Relaxed structures: AlN

In AlN, a fraction x of the Al atoms was replaced by In. Every composition used one cell of 8 atoms with 4 of these sites, and the atoms and the lattice relaxed.

Al3InN4 (P-43m), relaxed in N12 (VASP):
{"group": "P-43m", "cell": {"a": 4.482}, "sites": [["Al", "3c", 0, 0.5, 0.5], ["In", "1a", 0, 0, 0], ["N", "4e", 0.27, 0.27, 0.73]]}

Al3InN4 (P-43m), relaxed in r2SCAN+D4 (our DFT code):
{"group": "P-43m", "cell": {"a": 4.511}, "sites": [["Al", "3c", 0, 0.5, 0.5], ["In", "1a", 0, 0, 0], ["N", "4e", 0.2694, 0.2694, 0.7306]]}

AlInN2 (P-4m2), relaxed in N12 (VASP):
{"group": "P-4m2", "cell": {"a": 3.269, "c": 4.679}, "sites": [["Al", "1c", 0.5, 0.5, 0.5], ["In", "1a", 0, 0, 0], ["N", "2g", 0, 0.5, 0.292]]}

AlInN2 (P-4m2), relaxed in r2SCAN+D4 (our DFT code):
{"group": "P-4m2", "cell": {"a": 3.283, "c": 4.707}, "sites": [["Al", "1c", 0.5, 0.5, 0.5], ["In", "1a", 0, 0, 0], ["N", "2g", 0, 0.5, 0.2907]]}

AlInN2 (P-4m2), relaxed in LDA (CP2K):
{"group": "P-4m2", "cell": {"a": 3.273, "c": 4.673}, "sites": [["Al", "1c", 0.5, 0.5, 0.5], ["In", "1a", 0, 0, 0], ["N", "2g", 0, 0.5, 0.2911]]}

AlIn3N4 (P-43m), relaxed in N12 (VASP):
{"group": "P-43m", "cell": {"a": 4.806}, "sites": [["Al", "1a", 0, 0, 0], ["In", "3c", 0, 0.5, 0.5], ["N", "4e", 0.2285, 0.2285, 0.7715]]}

AlIn3N4 (P-43m), relaxed in r2SCAN+D4 (our DFT code):
{"group": "P-43m", "cell": {"a": 4.821}, "sites": [["Al", "1a", 0, 0, 0], ["In", "3c", 0, 0.5, 0.5], ["N", "4e", 0.229, 0.229, 0.771]]}
